Relaxed surfaces of MgZr4N5 (I4/m)

Miller indices refer to the conventional cell with roughly a = 7.2 Å, c = 4.5 Å. A slab's termination, or an adsorbate's site, needn't be the most stable one. Unless it was free, the lattice is the bulk crystal's, which may come from another functional.

A (121) slab with Mg2N5Zr2 beyond the crystal's formula (Mg5N20Zr14), relaxed in r2SCAN:
39
Lattice="5.5727 0 0 2.7689 8.0334 0 0 0 25.5374" pbc="T T F"
Mg 4.585 1.547 7.768
Zr 4.742 4.813 7.811
N 5.482 3.223 8.832
N 3.067 4.828 8.871
N 5.525 0.08 8.999
N 2.877 1.583 9.037
N 5.516 6.273 8.953
Zr 1.007 1.604 10.031
Zr 6.477 7.935 10.006
Mg 6.61 4.794 10.051
Zr 3.663 6.478 10.11
Zr 3.698 3.196 10.171
N 1.857 0.008 11.422
N 1.854 3.236 11.422
N 4.64 1.607 11.479
N 4.618 4.814 11.516
N 7.412 6.418 11.456
Zr 5.544 6.452 12.739
Mg 0 0 12.769
Zr 2.798 1.581 12.798
Zr 5.588 3.216 12.754
Zr 2.753 4.817 12.783
N 3.724 3.22 14.021
N 0.929 1.615 14.081
N 6.488 4.798 14.116
N 3.701 6.427 14.058
N 6.484 8.025 14.115
Zr 4.679 1.555 15.428
Zr 4.643 4.837 15.366
Zr 1.865 0.098 15.532
Mg 1.732 3.239 15.487
Zr 7.335 6.43 15.506
N 5.465 6.45 16.5
N 2.816 7.954 16.538
N 2.825 1.761 16.585
N 5.274 3.206 16.667
N 2.86 4.81 16.706
Zr 3.6 3.221 17.727
Mg 3.756 6.487 17.77

A (121) slab with N16Zr14 beyond the crystal's formula (Mg6N46Zr38), relaxed in r2SCAN:
90
Lattice="5.5727 0 0 -0.035 16.0669 0 0 0 28.1812" pbc="T T F"
N 0.974 4.682 7.803
N 3.752 6.512 7.785
N 3.679 12.91 7.82
Zr 4.787 4.978 8.757
Zr 1.977 6.29 8.771
Zr 4.477 8.083 8.919
Zr 4.54 11.354 8.933
Zr 1.756 3.217 9.033
Zr 2.026 12.94 8.98
Zr 4.673 14.394 8.973
N 2.763 4.8 10.103
N -0.004 6.494 10.08
N 2.809 8.012 10.117
N 0.073 3.299 10.196
N 5.491 9.661 10.168
N 2.817 11.355 10.197
N 5.518 12.853 10.178
N 2.858 14.402 10.212
N 2.696 1.686 10.283
N 5.474 15.971 10.275
Zr 3.663 0.057 11.354
Zr 0.858 1.519 11.419
Zr 3.734 3.242 11.429
Zr 0.941 8.089 11.374
Zr 0.896 11.248 11.397
Mg 0.934 4.849 11.518
Zr 3.709 6.416 11.51
Zr 3.642 9.666 11.487
Zr 0.926 14.454 11.491
Mg 3.715 12.873 11.568
N 1.834 0.011 12.786
N 4.613 1.606 12.771
N 1.869 3.225 12.77
N 4.677 4.815 12.778
N 1.846 6.431 12.764
N 4.6 8.055 12.779
N 1.814 9.611 12.805
N 4.627 11.266 12.779
N 1.849 12.847 12.821
N 4.628 14.456 12.812
Mg 0 0 14.091
Zr 2.761 1.587 14.093
Zr 0.013 3.231 14.059
Zr 2.768 4.846 14.109
Zr 5.552 6.458 14.072
Mg 2.769 8.033 14.091
Zr -0.014 9.609 14.109
Zr 2.769 11.22 14.072
Zr 5.524 12.835 14.122
Zr 2.777 14.48 14.089
N 0.91 1.611 15.369
N 3.689 3.219 15.361
N 0.91 4.801 15.402
N 3.724 6.456 15.376
N 0.937 8.012 15.402
N 3.692 9.636 15.418
N 0.861 11.252 15.403
N 3.669 12.842 15.411
N 0.924 14.461 15.41
N 3.704 16.056 15.395
Mg 1.823 3.194 16.613
Zr 4.612 1.613 16.69
Zr 1.896 6.401 16.694
Zr 1.829 9.651 16.672
Mg 4.604 11.218 16.663
Zr 4.641 4.818 16.784
Zr 4.597 7.978 16.807
Zr 1.804 12.825 16.752
Zr 4.68 14.548 16.762
Zr 1.875 16.009 16.827
N 0.064 0.096 17.907
N 2.842 14.381 17.899
N 2.68 1.665 17.969
N 0.019 3.214 18.004
N 2.721 4.712 17.984
N 0.047 6.406 18.013
N 5.464 12.768 17.985
N 2.729 8.055 18.064
N 5.542 9.573 18.101
N 2.775 11.267 18.078
Zr 3.782 12.85 19.148
Zr 0.865 1.673 19.208
Zr 3.512 3.127 19.201
Zr 0.998 4.713 19.248
Zr 1.061 7.984 19.262
Zr 3.561 9.777 19.411
Zr 0.751 11.089 19.424
N 1.858 3.157 20.361
N 1.786 9.555 20.397
N 4.563 11.385 20.378

A (121) slab with N7Zr6 beyond the crystal's formula (Mg3N22Zr18), relaxed in r2SCAN:
43
Lattice="5.5727 0 0 2.7689 8.0334 0 0 0 28.1812" pbc="T T F"
N 6.503 4.816 7.822
Zr 1.87 3.306 8.976
Zr 4.856 4.842 8.985
Zr 7.467 6.343 8.972
N 5.662 3.294 10.194
N 2.742 4.829 10.182
N 5.663 6.363 10.198
N 2.698 1.7 10.258
N 8.267 7.944 10.251
Zr 3.654 0.081 11.336
Zr 0.847 1.542 11.362
Zr 3.728 3.253 11.439
Zr 3.73 6.422 11.462
Mg 6.532 4.839 11.577
N 1.844 0.021 12.772
N 4.618 1.578 12.774
N 1.856 3.223 12.789
N 4.661 4.821 12.824
N 7.43 6.426 12.81
Zr 5.581 3.194 14.049
Mg 0 0 14.091
Zr 2.771 1.59 14.091
Zr 2.76 4.84 14.132
Zr 5.57 6.443 14.091
N 0.912 1.608 15.371
N 3.681 3.213 15.357
N 6.486 4.811 15.392
N 3.724 6.456 15.407
N 6.497 8.013 15.409
Mg 1.809 3.195 16.604
Zr 4.612 1.611 16.719
Zr 4.614 4.78 16.742
Zr 7.495 6.492 16.819
Zr 4.688 7.952 16.845
N 0.074 0.089 17.93
N 5.643 6.333 17.923
N 2.678 1.671 17.983
N 5.6 3.204 18
N 2.68 4.739 17.987
Zr 0.875 1.69 19.209
Zr 3.486 3.191 19.196
Zr 6.472 4.727 19.205
N 1.839 3.218 20.359

A (121) slab with Mg2N3Zr2 beyond the crystal's formula (Mg6N23Zr18), relaxed in r2SCAN:
47
Lattice="5.5727 0 0 2.7689 8.0334 0 0 0 28.1268" pbc="T T F"
Mg 2.784 7.926 7.677
Zr 2.781 1.67 7.799
N 3.744 0.122 8.811
N 1.046 1.51 8.835
N 3.597 3.124 8.915
N 3.585 6.446 8.958
Zr 4.443 4.802 9.987
Zr 7.424 6.486 10.136
Zr 4.652 7.944 10.147
Zr 4.702 1.644 10.161
Mg 1.826 3.171 10.159
N 5.587 3.212 11.413
N 2.771 4.806 11.418
N 2.801 1.59 11.452
N 5.493 6.404 11.458
N 8.312 7.981 11.456
Zr 3.685 3.21 12.749
Zr 6.453 4.82 12.684
Mg 3.689 6.398 12.749
Zr 0.941 1.598 12.754
Zr 6.467 8.002 12.78
N 4.639 4.812 14.039
N 7.428 6.385 14.045
N 4.606 1.608 14.081
N 1.822 3.181 14.088
N 4.615 8.013 14.063
Zr 8.336 8.024 15.347
Mg 2.772 1.595 15.378
Zr 5.58 3.173 15.443
Zr 2.776 4.783 15.378
Zr 5.519 6.395 15.373
N 3.721 0.012 16.67
N 0.967 1.588 16.669
N 3.69 3.187 16.709
N 6.446 4.781 16.714
N 3.66 6.403 16.675
Zr 1.809 0.049 17.98
Zr 4.609 1.507 17.991
Mg 4.635 4.822 17.967
Zr 7.332 6.349 17.965
Zr 2.017 3.191 18.14
N 2.876 1.547 19.169
N 2.863 4.869 19.211
N 5.414 6.483 19.292
N 2.717 7.871 19.315
Zr 3.68 6.323 20.328
Mg 3.676 0.067 20.45

A (121) slab with Mg2NZr2 beyond the crystal's formula (Mg6N21Zr18), relaxed in r2SCAN:
45
Lattice="5.5727 0 0 2.7689 8.0334 0 0 0 28.1666" pbc="T T F"
Mg 6.484 4.902 7.658
Zr 3.675 3.263 7.756
N 1.909 3.262 8.831
N 4.645 4.74 8.841
N 4.479 1.812 8.88
Mg 5.432 0.075 9.86
Zr 5.674 3.19 10.134
Zr 2.758 1.643 10.187
Zr 2.818 4.842 10.215
Zr 5.429 6.399 10.166
N 6.489 8.025 11.414
N 0.91 1.624 11.476
N 3.67 3.205 11.483
N 6.453 4.82 11.474
N 3.71 6.437 11.488
Zr 4.627 1.599 12.72
Zr 7.431 6.435 12.707
Zr 4.582 8.017 12.741
Mg 1.843 3.209 12.813
Zr 4.625 4.78 12.802
N 2.785 1.595 14.063
N 5.575 3.181 14.1
N 2.769 4.808 14.083
N 5.535 6.434 14.067
N 8.326 8.021 14.103
Zr 0.956 1.599 15.425
Zr 6.486 4.836 15.365
Mg 3.694 6.406 15.354
Zr 6.484 8.017 15.447
Zr 3.679 3.181 15.46
N 1.827 3.179 16.679
N 4.657 4.795 16.693
N 7.441 6.411 16.684
N 4.628 7.992 16.691
N 4.622 1.591 16.753
Zr 5.681 3.217 18
Zr 2.719 4.774 17.952
Zr 5.437 6.426 18.033
Zr 2.779 7.973 17.979
Mg 2.91 1.508 18.307
N 6.465 4.876 19.325
N 3.629 6.354 19.335
N 6.631 7.804 19.286
Zr 7.435 6.353 20.411
Mg 4.626 4.714 20.509
